Relaxed surfaces of MoB (Cmcm)

Miller indices refer to the conventional cell with roughly a = 3.2 Å, b = 8.5 Å, c = 3.1 Å. A slab's termination, or an adsorbate's site, needn't be the most stable one. Unless it was free, the lattice is the bulk crystal's, which may come from another functional.

A (010) slab (4 B and 4 Mo atoms), relaxed in RPBE:
8
Lattice="3.1028 0 0 0 3.1724 0 0 0 22.1152" pbc="T T F"
B 0.776 0 7.565
Mo 2.327 1.586 7.963
Mo 0.776 0 9.847
B 2.327 1.586 10.521
B 0.776 1.586 11.594
Mo 2.327 0 12.269
Mo 0.776 1.586 14.152
B 2.327 0 14.55

A (010) slab with CO added as an adsorbate (16 B, 1 C, 16 Mo and 1 O atoms), relaxed in RPBE with the first 16 atoms held:
34
Lattice="0 6.3447 0 -6.2055 -3.1724 0 0 0 22.1152" pbc="T T F"
B -5.43 0 6.315
B -2.327 0 6.315
B -5.43 3.172 6.315
B -2.327 3.172 6.315
Mo -3.878 -1.586 6.713
Mo -3.878 1.586 6.713
Mo -0.776 1.586 6.713
Mo -0.776 4.759 6.713
Mo -5.43 0 8.597
Mo -2.327 0 8.597
Mo -5.43 3.172 8.597
Mo -2.327 3.172 8.597
B -3.878 -1.586 9.271
B -3.878 1.586 9.271
B -0.776 1.586 9.271
B -0.776 4.759 9.271
B -5.43 -1.586 10.311
B -5.43 1.586 10.331
B -2.336 1.586 10.357
B -2.317 4.759 10.357
Mo -3.898 -0.004 11.02
Mo -0.756 0.004 11.02
Mo -3.898 3.176 11.02
Mo -0.756 3.168 11.02
Mo -5.429 1.586 12.868
Mo -2.34 1.586 12.886
Mo -2.314 4.759 12.886
Mo -5.429 -1.586 13.071
B -3.862 0.017 13.303
B -0.791 -0.017 13.303
B -3.862 3.155 13.303
B -0.791 3.189 13.303
C -5.431 -1.586 15.097
O -5.432 -1.586 16.253
